Relaxed point defects in HgCd3Ta4O14 (R-3m)

Each is one defect in a periodic cell, named by the atoms that it adds and removes. Nearby atoms may have rearranged, and its site needn't be the most stable one. Unless it was free, the lattice is the bulk crystal's, which may come from another functional.

One O vacancy (Cd12Hg4O55Ta16), relaxed in HSE06:
87
Lattice="0 8.5469 5.9482 7.4018 -4.2734 5.9482 14.8036 8.5469 5.9482" pbc="T T T"
O 1.391 0.803 1.203
O 5.029 2.903 2.321
O 3.681 0.517 2.657
O 2.288 2.929 2.657
O 5.216 1.469 4.805
O 3.88 3.783 4.805
O 7.402 4.273 5.575
Cd 5.599 -1.036 5.933
Cd 9.205 -1.036 5.933
Ta 3.772 2.178 5.945
Ta 11.031 2.178 5.945
Cd 1.902 5.367 5.933
Cd 12.902 5.367 5.933
Cd 3.705 8.49 5.933
Ta 7.402 8.465 5.945
Cd 11.099 8.49 5.933
Cd 7.402 2.203 6.009
Cd 5.609 5.308 6.009
Cd 9.195 5.308 6.009
Ta 14.804 8.547 6.022
O 7.402 0.058 6.737
O 3.751 6.381 6.737
O 11.052 6.381 6.737
O 10.891 0.482 6.955
O 12.43 3.147 6.955
O 5.863 9.191 6.955
O 8.941 9.191 6.955
O 5.117 2.954 7.137
O 9.686 2.954 7.137
O 7.402 6.912 7.137
O 14.804 6.941 7.151
O 13.413 9.35 7.151
O 14.804 2.74 8.269
O 9.775 11.45 8.269
O 13.411 5.101 8.605
O 16.196 5.101 8.605
O 11.123 9.064 8.605
O 12.516 11.476 8.605
O 7.402 2.67 8.671
O 6.013 5.075 8.671
O 8.79 5.075 8.671
Ta 11.121 -0.005 8.872
Hg 7.402 0.064 8.899
Ta 12.966 3.191 8.872
Hg 3.756 6.378 8.899
Hg 11.048 6.378 8.899
Ta 5.557 9.633 8.872
Ta 9.247 9.633 8.872
Ta 9.265 3.198 9.01
Ta 7.402 6.424 9.01
Ta 14.804 6.404 9.004
Ta 12.948 9.618 9.004
Ta 16.659 9.618 9.004
O 12.537 1.309 9.054
O 7.402 10.203 9.054
O 9.761 1.328 9.417
O 11.133 3.703 9.417
O 6.03 7.789 9.417
O 8.773 7.789 9.417
O 13.409 7.742 9.513
O 16.198 7.742 9.513
O 14.804 10.157 9.513
O 13.467 3.295 10.754
O 16.14 3.295 10.754
O 9.587 10.016 10.754
O 10.924 12.33 10.754
O 8.854 3.435 10.946
O 14.804 5.898 10.936
O 7.402 5.951 10.946
O 12.509 9.871 10.936
O 17.098 9.871 10.936
O 10.967 6.332 11.071
O 18.64 6.332 11.071
O 14.804 12.977 11.071
Cd 12.755 7.364 11.767
Cd 16.852 7.364 11.767
Cd 14.804 10.912 11.767
O 18.716 9.029 12.903
O 17.177 11.694 12.903
Hg 14.804 8.547 13.521
Ta 18.486 8.542 14.82
Ta 16.641 11.738 14.82
O 17.07 9.856 15.002
Ta 20.343 11.745 14.958
O 19.846 9.874 15.365
O 18.475 12.25 15.365
O 20.753 11.982 16.894
